Relaxed structures: P63/mmc Ti2AlN(0001) on P42/mnm ZnSb2O6(101)

12 cells of Ti2AlN(0001) on 2 of ZnSb2O6(101), with [1-210] along [010]; the film is strained by +4.6% and +1.0% in the plane and −1.4% along its normal. The learned potential PET-MAD placed the film on the substrate, for up to three pairs of terminations. DFT then relaxed up to 6 Å on each side of the interface, with the rest of the substrate held and the rest of the film rigid, and the same atoms of each slab alone.

The interface (24 Al, 24 N, 120 O, 40 Sb, 48 Ti and 20 Zn atoms), relaxed in r2SCAN+rVV10:
276
Lattice="9.3351 0 0 0 10.4047 0 0 0 48" pbc="T T F"
O 4.125 0.26 7.15
O 8.793 0.26 7.15
O 1.108 3.724 7.31
O 5.776 3.724 7.31
Zn 0.16 2.076 7.554
Zn 4.827 2.076 7.554
O 3.808 7.934 8.501
O 8.476 7.934 8.501
O 3.279 2.698 8.72
O 7.947 2.698 8.72
Sb 4.586 9.723 8.725
Sb 9.254 9.723 8.725
Sb 2.13 4.41 8.762
Sb 6.797 4.41 8.762
O 1.391 6.194 8.767
O 6.059 6.194 8.767
O 1.143 0.91 8.899
O 5.811 0.91 8.899
O 3.724 5.131 9.745
O 8.392 5.131 9.745
Sb 4.66 6.895 9.973
Sb 9.328 6.895 9.973
O 0.959 8.677 10.091
O 5.626 8.677 10.091
O 3.366 10.377 10.082
O 8.034 10.377 10.082
Sb 2.384 1.681 10.182
Sb 7.052 1.681 10.182
O 1.4 3.418 10.286
O 6.067 3.418 10.286
O 3.275 7.452 11.344
O 7.943 7.452 11.344
O 3.745 2.321 11.434
O 8.413 2.321 11.434
Zn 4.654 4.18 11.513
Zn 9.322 4.18 11.513
O 0.921 5.992 11.535
O 5.588 5.992 11.535
Zn 2.319 9.288 11.489
Zn 6.987 9.288 11.489
O 1.42 0.755 11.639
O 6.088 0.755 11.639
O 3.21 4.779 12.77
O 7.878 4.779 12.77
O 3.774 9.972 12.793
O 8.441 9.972 12.793
Sb 0 1.361 12.877
Sb 4.668 1.361 12.877
Sb 2.334 6.563 12.877
Sb 7.001 6.563 12.877
O 0.93 3.102 13.043
O 5.598 3.102 13.043
O 1.404 8.304 13.043
O 6.071 8.304 13.043
O 3.264 2.036 14.108
O 7.931 2.036 14.108
O 3.737 7.238 14.108
O 8.405 7.238 14.108
Sb 2.334 3.777 14.275
Sb 7.001 3.777 14.275
Sb 0 8.979 14.275
Sb 4.668 8.979 14.275
O 0.885 0.365 14.366
O 5.552 0.365 14.366
O 1.449 5.567 14.366
O 6.117 5.567 14.366
O 3.737 4.361 15.552
O 8.405 4.361 15.552
O 3.264 9.564 15.552
O 7.931 9.564 15.552
Zn 2.334 1.015 15.661
Zn 7.001 1.015 15.661
Zn 0 6.217 15.661
Zn 4.668 6.217 15.661
O 1.404 2.87 15.771
O 6.071 2.87 15.771
O 0.93 8.073 15.771
O 5.598 8.073 15.771
O 3.783 1.665 16.957
O 8.45 1.665 16.957
Sb 0 3.455 17.048
Sb 4.668 3.455 17.048
O 3.218 6.867 16.957
O 7.886 6.867 16.957
Sb 2.334 8.657 17.048
Sb 7.001 8.657 17.048
O 0.93 5.196 17.215
O 5.598 5.196 17.215
O 1.404 10.398 17.215
O 6.071 10.398 17.215
O 3.264 4.13 18.28
O 7.931 4.13 18.28
O 3.737 9.332 18.28
O 8.405 9.332 18.28
Sb 0 0.668 18.447
Sb 4.668 0.668 18.447
Sb 2.334 5.871 18.447
Sb 7.001 5.871 18.447
O 0.885 2.458 18.538
O 5.552 2.458 18.538
O 1.449 7.661 18.538
O 6.117 7.661 18.538
O 3.264 1.253 19.724
O 7.931 1.253 19.724
O 3.737 6.455 19.724
O 8.405 6.455 19.724
Zn 2.334 3.109 19.833
Zn 7.001 3.109 19.833
Zn 0 8.311 19.833
Zn 4.668 8.311 19.833
O 1.404 4.964 19.942
O 6.071 4.964 19.942
O 0.93 10.166 19.942
O 5.598 10.166 19.942
O 3.783 3.759 21.128
O 8.45 3.759 21.128
O 3.218 8.961 21.128
O 7.886 8.961 21.128
Sb 2.334 0.346 21.22
Sb 7.001 0.346 21.22
Sb 0 5.549 21.22
Sb 4.668 5.549 21.22
O 1.404 2.087 21.386
O 6.071 2.087 21.386
O 0.93 7.29 21.386
O 5.598 7.29 21.386
O 3.737 1.021 22.451
O 8.405 1.021 22.451
O 3.264 6.224 22.451
O 7.931 6.224 22.451
Sb 4.66 2.764 22.626
Sb 9.328 2.759 22.614
Sb 2.332 7.968 22.604
Sb 7.016 7.968 22.599
O 0.881 4.55 22.709
O 5.545 4.556 22.716
O 1.45 9.758 22.715
O 6.127 9.751 22.72
O 3.783 8.544 23.833
O 7.931 3.344 23.892
O 8.409 8.553 23.887
Zn 4.69 0.018 24.015
Zn 9.309 0.001 24.005
O 3.298 3.362 24
Zn 2.283 5.22 23.995
Zn 7.059 5.176 23.977
O 0.912 1.869 24.122
O 5.62 1.851 24.077
O 6.113 7.032 24.082
O 1.392 7.097 24.102
O 3.195 0.523 25.246
O 3.71 5.904 25.276
Sb 4.712 7.627 25.285
O 7.892 0.627 25.373
Sb 6.999 2.43 25.407
O 8.376 5.888 25.413
Sb 9.327 7.656 25.402
Sb 2.261 2.466 25.457
O 6.081 4.198 25.535
O 1.353 4.333 25.594
O 0.882 9.419 25.623
O 5.592 9.36 25.632
O 3.33 8.286 26.537
O 8.366 3.07 26.634
O 7.891 8.286 26.6
Sb 4.572 4.72 26.664
Sb 2.399 9.993 26.741
O 5.925 1.542 26.774
O 5.503 6.564 26.789
Sb 9.283 4.823 26.86
O 0.981 6.765 26.851
Sb 6.925 10.153 26.877
Zn 2.679 6.911 27.766
Zn 7.058 6.999 27.811
O 6.443 3.594 28.704
O 4.865 9.64 28.717
O 0.238 1.769 28.788
O 3.435 1.905 28.775
O 1.867 4.37 28.754
O 0.324 8.87 28.831
Ti 4.96 2.743 29.645
Ti 8.001 2.664 29.594
Ti 6.357 0.017 29.806
Ti 0.238 0.104 29.815
Ti 3.479 0.172 29.777
Ti 1.817 2.642 29.753
Ti 0.309 5.223 29.797
Ti 4.859 7.951 29.803
Ti 6.458 5.222 29.863
Ti 3.234 5.26 29.866
Ti 8.143 7.925 29.95
Ti 1.667 7.977 29.978
N 1.79 0.954 30.938
N 8.021 0.973 30.907
N 0.234 3.549 30.921
N 4.896 6.152 30.92
N 6.466 8.753 30.95
N 4.917 0.97 30.953
N 3.349 3.539 30.978
N 1.765 6.143 31
N 8.013 6.148 30.968
N 3.334 8.771 30.955
N 6.448 3.572 31.148
N 0.227 8.787 31.251
Ti 0.207 1.837 32.079
Ti 3.355 1.832 32.098
Ti 6.468 1.814 32.054
Ti 1.787 4.415 32.136
Ti 4.877 4.442 32.098
Ti 8.032 4.42 32.078
Ti 0.223 6.972 32.136
Ti 3.361 7.027 32.093
Ti 6.433 7.022 32.071
Ti 4.886 9.606 32.107
Ti 1.827 9.664 32.135
Ti 7.984 9.652 32.119
Al 0.23 0.065 34.324
Al 3.341 0.065 34.324
Al 6.453 0.065 34.324
Al 1.785 2.666 34.324
Al 4.897 2.666 34.324
Al 8.009 2.666 34.324
Al 0.23 5.267 34.324
Al 3.341 5.267 34.324
Al 6.453 5.267 34.324
Al 1.785 7.868 34.324
Al 4.897 7.868 34.324
Al 8.009 7.868 34.324
Ti 0.231 1.81 36.508
Ti 3.342 1.81 36.508
Ti 6.454 1.81 36.508
Ti 1.786 4.412 36.508
Ti 4.898 4.412 36.508
Ti 8.01 4.412 36.508
Ti 0.231 7.013 36.508
Ti 3.342 7.013 36.508
Ti 6.454 7.013 36.508
Ti 1.786 9.614 36.508
Ti 4.898 9.614 36.508
Ti 8.01 9.614 36.508
N 1.788 0.947 37.631
N 4.9 0.947 37.631
N 8.011 0.947 37.631
N 0.232 3.548 37.631
N 3.344 3.548 37.631
N 6.456 3.548 37.631
N 1.788 6.149 37.631
N 4.9 6.149 37.631
N 8.011 6.149 37.631
N 0.232 8.75 37.631
N 3.344 8.75 37.631
N 6.456 8.75 37.631
Ti 0.234 0.081 38.775
Ti 3.345 0.081 38.775
Ti 6.457 0.081 38.775
Ti 1.79 2.682 38.775
Ti 4.901 2.682 38.775
Ti 8.013 2.682 38.775
Ti 0.234 5.283 38.775
Ti 3.345 5.283 38.775
Ti 6.457 5.283 38.775
Ti 1.79 7.884 38.775
Ti 4.901 7.884 38.775
Ti 8.013 7.884 38.775
Al 0.242 1.842 40.982
Al 3.354 1.842 40.982
Al 6.465 1.842 40.982
Al 1.798 4.443 40.982
Al 4.91 4.443 40.982
Al 8.021 4.443 40.982
Al 0.242 7.044 40.982
Al 3.354 7.044 40.982
Al 6.465 7.044 40.982
Al 1.798 9.645 40.982
Al 4.91 9.645 40.982
Al 8.021 9.645 40.982

The strained slab of P63/mmc Ti2AlN(0001) alone (24 Al, 24 N and 48 Ti atoms), relaxed in r2SCAN+rVV10:
96
Lattice="9.3351 0 0 0 10.4047 0 0 0 25.6" pbc="T T F"
Ti 0.204 0.148 7.232
Ti 3.316 0.148 7.232
Ti 6.427 0.148 7.232
Ti 1.76 2.749 7.232
Ti 4.872 2.749 7.232
Ti 7.983 2.749 7.232
Ti 0.204 5.351 7.232
Ti 3.316 5.351 7.232
Ti 6.427 5.35 7.232
Ti 1.76 7.952 7.232
Ti 4.872 7.952 7.232
Ti 7.983 7.952 7.232
N 1.76 1.015 8.323
N 4.871 1.015 8.323
N 7.983 1.015 8.323
N 0.204 3.616 8.323
N 3.316 3.616 8.323
N 6.427 3.616 8.323
N 1.76 6.217 8.323
N 4.871 6.217 8.323
N 7.983 6.217 8.323
N 0.204 8.818 8.323
N 3.316 8.818 8.323
N 6.427 8.818 8.323
Ti 0.204 1.884 9.464
Ti 3.316 1.884 9.464
Ti 6.427 1.884 9.464
Ti 1.76 4.485 9.464
Ti 4.871 4.485 9.464
Ti 7.983 4.485 9.464
Ti 0.204 7.086 9.464
Ti 3.316 7.086 9.464
Ti 6.427 7.086 9.464
Ti 1.76 9.688 9.464
Ti 4.871 9.688 9.464
Ti 7.983 9.688 9.464
Al 0.203 0.126 11.682
Al 3.315 0.126 11.682
Al 6.427 0.126 11.682
Al 1.759 2.727 11.682
Al 4.871 2.727 11.682
Al 7.983 2.727 11.682
Al 0.203 5.328 11.682
Al 3.315 5.328 11.682
Al 6.427 5.328 11.682
Al 1.759 7.929 11.682
Al 4.871 7.929 11.682
Al 7.983 7.929 11.682
Ti 0.204 1.871 13.866
Ti 3.316 1.871 13.866
Ti 6.428 1.871 13.866
Ti 1.76 4.473 13.866
Ti 4.872 4.473 13.866
Ti 7.984 4.473 13.866
Ti 0.204 7.074 13.866
Ti 3.316 7.074 13.866
Ti 6.428 7.074 13.866
Ti 1.76 9.675 13.866
Ti 4.872 9.675 13.866
Ti 7.984 9.675 13.866
N 1.762 1.008 14.989
N 4.874 1.008 14.989
N 7.985 1.008 14.989
N 0.206 3.609 14.989
N 3.318 3.609 14.989
N 6.43 3.609 14.989
N 1.762 6.21 14.989
N 4.874 6.21 14.989
N 7.985 6.21 14.989
N 0.206 8.811 14.989
N 3.318 8.811 14.989
N 6.43 8.811 14.989
Ti 0.208 0.142 16.134
Ti 3.319 0.142 16.134
Ti 6.431 0.142 16.134
Ti 1.764 2.743 16.134
Ti 4.875 2.743 16.134
Ti 7.987 2.743 16.134
Ti 0.208 5.344 16.134
Ti 3.319 5.344 16.134
Ti 6.431 5.344 16.134
Ti 1.764 7.945 16.134
Ti 4.875 7.945 16.134
Ti 7.987 7.945 16.134
Al 0.216 1.903 18.34
Al 3.328 1.903 18.34
Al 6.439 1.903 18.34
Al 1.772 4.504 18.34
Al 4.884 4.504 18.34
Al 7.995 4.504 18.34
Al 0.216 7.105 18.34
Al 3.328 7.105 18.34
Al 6.439 7.105 18.34
Al 1.772 9.706 18.34
Al 4.884 9.706 18.34
Al 7.995 9.706 18.34
